Relaxed crystal structures

Ta3W5 (Im-3m), relaxed in r2SCAN:
{"group": "Im-3m", "cell": {"a": 6.419}, "sites": [["Ta", "6b", 0, 0.5, 0.5], ["W", "2a", 0, 0, 0], ["W", "8c", 0.25, 0.25, 0.25]]}

W54C (P4/mmm), no spin, relaxed in r2SCAN:
{"group": "P4/mmm", "cell": {"a": 9.502, "c": 9.605}, "sites": [["C", "1a", 0, 0, 0], ["W", "2g", 0, 0, 0.2014], ["W", "1b", 0, 0, 0.5], ["W", "8s", 0.3341, 0, 0.1683], ["W", "4m", 0.3351, 0, 0.5], ["W", "8r", 0.3336, 0.3336, 0.1662], ["W", "4k", 0.335, 0.335, 0.5], ["W", "4j", 0.1643, 0.1643, 0], ["W", "8r", 0.1702, 0.1702, 0.3367], ["W", "4n", 0.1664, 0.5, 0], ["W", "8t", 0.1673, 0.5, 0.3329], ["W", "1c", 0.5, 0.5, 0], ["W", "2h", 0.5, 0.5, 0.3324]]}

Ta3W5 (Im-3m), relaxed in revTPSS:
{"group": "Im-3m", "cell": {"a": 6.388}, "sites": [["Ta", "6b", 0, 0.5, 0.5], ["W", "2a", 0, 0, 0], ["W", "8c", 0.25, 0.25, 0.25]]}
